Relaxed structures: InP0.6875Sb0.3125/GaSb on AlAs0.125Sb0.875(001)

Each layer is strained to the substrate's lattice, and an alloy is one quasirandom cell.

Bulk InP0.6875Sb0.3125, strained in its (001) plane (16 In, 11 P and 5 Sb atoms), relaxed in r2SCAN+rVV10:
32
Lattice="8.6295 0 0 0 8.6295 0 0 0 12.1113" pbc="T T T"
In 0.164 0.132 0.777
In 0.01 4.192 0.88
In 4.127 8.624 0.919
In 4.326 4.302 1.014
P 2.106 0.02 2.419
Sb 6.494 0.008 2.355
P 2.136 4.294 2.389
P 6.508 4.285 2.399
In 2.152 2.152 3.835
In 2.133 6.476 3.808
In 6.49 6.349 3.933
In 6.47 2.26 3.962
P 0.037 2.155 5.297
P 4.271 2.156 5.294
P 0.039 6.474 5.301
P 4.273 6.473 5.297
In 0.011 0.003 6.734
In 0.124 4.313 6.664
In 4.174 4.297 6.693
In 4.306 0.024 6.761
P 2.139 0.026 8.201
P 6.496 0.053 8.19
P 2.13 4.28 8.202
Sb 6.482 4.298 8.242
In 2.148 6.453 9.549
In 2.052 2.17 9.687
In 6.47 6.647 9.716
In 6.622 2.022 9.852
P 0.073 2.169 11.353
Sb 4.284 2.162 11.354
Sb 0.051 6.464 11.352
Sb 4.255 6.452 11.353

A superlattice of the two layers (24 Ga, 24 In, 18 P and 30 Sb atoms), relaxed in r2SCAN:
96
Lattice="8.6295 0 0 0 8.6295 0 0 0 36.5215" pbc="T T T"
In 0.141 8.628 0.746
In 4.169 8.624 0.738
In 0.001 4.322 0.922
In 4.319 4.319 0.912
P 2.161 8.624 2.302
Sb 6.465 8.621 2.302
P 2.165 4.324 2.355
P 6.469 4.324 2.372
In 2.159 2.137 3.753
In 2.173 6.496 3.783
In 6.469 2.264 3.897
In 6.457 6.367 3.929
P 0.044 2.152 5.234
P 4.269 2.152 5.248
P 0.045 6.484 5.252
P 4.269 6.481 5.318
In 0.124 4.313 6.622
In 0.015 0.009 6.706
In 4.175 4.282 6.679
In 4.305 0.04 6.757
P 2.134 0.031 8.191
P 6.503 0.057 8.181
P 2.123 4.277 8.183
Sb 6.49 4.296 8.23
In 2.148 6.451 9.542
In 2.051 2.171 9.686
In 6.472 6.65 9.716
In 6.625 2.02 9.855
Sb 4.281 2.148 11.363
P 0.077 2.16 11.36
Sb 0.056 6.471 11.359
Sb 4.251 6.46 11.361
In 0.179 0.133 12.92
In 0.01 4.188 12.992
In 4.326 4.298 13.127
In 4.109 8.622 13.069
Sb 6.497 0.013 14.486
P 2.133 4.285 14.507
P 6.512 4.276 14.509
P 2.1 0.024 14.607
In 2.151 2.187 16.018
In 6.505 6.34 16.041
In 2.119 6.438 15.966
In 6.472 2.266 16.096
P 4.295 6.437 17.416
P 0.016 2.188 17.493
P 4.293 2.188 17.48
P 0.016 6.434 17.483
Ga 0.022 4.313 18.735
Ga 4.283 4.327 18.708
Ga 0 8.626 18.677
Ga 4.312 8.616 18.655
Sb 6.461 4.318 20.221
Sb 2.162 8.621 20.207
Sb 6.465 8.622 20.202
Sb 2.16 4.318 20.271
Ga 6.462 2.152 21.739
Ga 6.467 6.473 21.75
Ga 2.162 2.14 21.756
Ga 2.158 6.485 21.769
Sb 4.316 2.149 23.294
Sb 8.624 2.151 23.281
Sb 4.317 6.477 23.298
Sb 8.623 6.477 23.292
Ga 4.316 0 24.835
Ga 8.627 0.002 24.827
Ga 4.315 4.313 24.827
Ga 8.628 4.311 24.821
Sb 2.154 0 26.367
Sb 6.473 0 26.364
Sb 2.155 4.313 26.368
Sb 6.473 4.312 26.368
Ga 2.156 2.154 27.911
Ga 6.472 2.15 27.904
Ga 2.155 6.474 27.909
Ga 6.473 6.477 27.902
Sb 4.319 2.148 29.445
Sb 8.624 2.147 29.445
Sb 4.319 6.481 29.442
Sb 8.624 6.48 29.446
Ga 0.001 0 31.006
Ga 4.33 4.315 30.964
Ga 8.613 4.313 30.966
Ga 4.314 8.628 31.005
Sb 2.158 -0.001 32.549
Sb 6.472 0.001 32.55
Sb 2.157 4.312 32.461
Sb 6.471 4.314 32.528
Ga 2.161 2.202 34.041
Ga 2.157 6.424 34.036
Ga 6.471 2.165 34.09
Ga 6.474 6.466 34.086
Sb 0.023 2.208 35.593
Sb 4.293 2.205 35.592
Sb 0.024 6.425 35.587
Sb 4.293 6.423 35.581
